Orthorhombic Mg3WP3 from first principles

Mg3WP3 was modelled from Mg3WN3 (Cmcm; itself a constructed crystal) by replacing N by P.

Method
r2SCAN: meta-GGA DFT (our DFT code), gave the structure
HSE06: hybrid DFT (our DFT code), relaxed for itself
PBEsol: plane-wave DFT (our DFT code), relaxed for itself
PET-MAD-S 1.6: machine-learned potential, relaxed for itself

Computing times, on virtual CPUs of a shared AMD EPYC server
Method | k-points | One run
r2SCAN (our DFT code) | 6×6×8 | 1.7 min on 1 CPU
PBEsol (our DFT code) | 6×6×8 | 72 s on 1 CPU
r2SCAN+rVV10 (VASP) | 6×6×8 | not given
HSE06 (our DFT code) | 6×6×8 | 61 s on 12 CPUs
PET-MAD-S 1.6 | n/a | under 1 s on 1 CPU
One run is the wall time to compute the 14-atom cell from scratch, at fixed geometry with those k-points, plus any analysis of its bands, orbitals and charges, which differs between methods.

A machine-learned potential finds that this structure, once disturbed, distorts and gains at least 140 meV per atom. The formation energy's elemental references include orthorhombic P. HSE06 tends to make a metal's bands too wide and its moments too large, so a GGA is often nearer to measurement. The density of states is a broadened average over interpolated bands, and can be 20% or more from the value at the Fermi level itself.

Properties
Property | r2SCAN | HSE06 | PBEsol | PET-MAD-S 1.6
Formation energy (eV/atom) | −0.192 | −0.144 | −0.148 | −0.136
Volume per atom (Å³) | 18.45 | 18.31 | 18.00 | 18.91
Density of states within 0.4 eV of E_F (states/eV per atom) | 0.28 | 0.20 | 0.34 | n/a
Highest phonon at Γ (cm⁻¹) | 409 | n/a | 407 | 397

It has no band gap in r2SCAN, and the states at the Fermi level are mainly P p and W d. It has none in HSE06 either.

Stability
At 0 K, r2SCAN finds it unstable, with imaginary vibration at the zone centre (down to 49i cm⁻¹).

Structure
{"space_group": "Cmcm (No. 63)", "abc_angstrom": [9.761, 10.388, 5.095], "angles": [90, 90, 90], "sites": [["P", "4c", 0, 0.1627, 0.25], ["P", "8g", 0.23, 0.3579, 0.25], ["Mg", "4c", 0, 0.1004, 0.75], ["Mg", "8g", 0.2777, 0.1113, 0.25], ["W", "4c", 0, 0.4142, 0.25]]}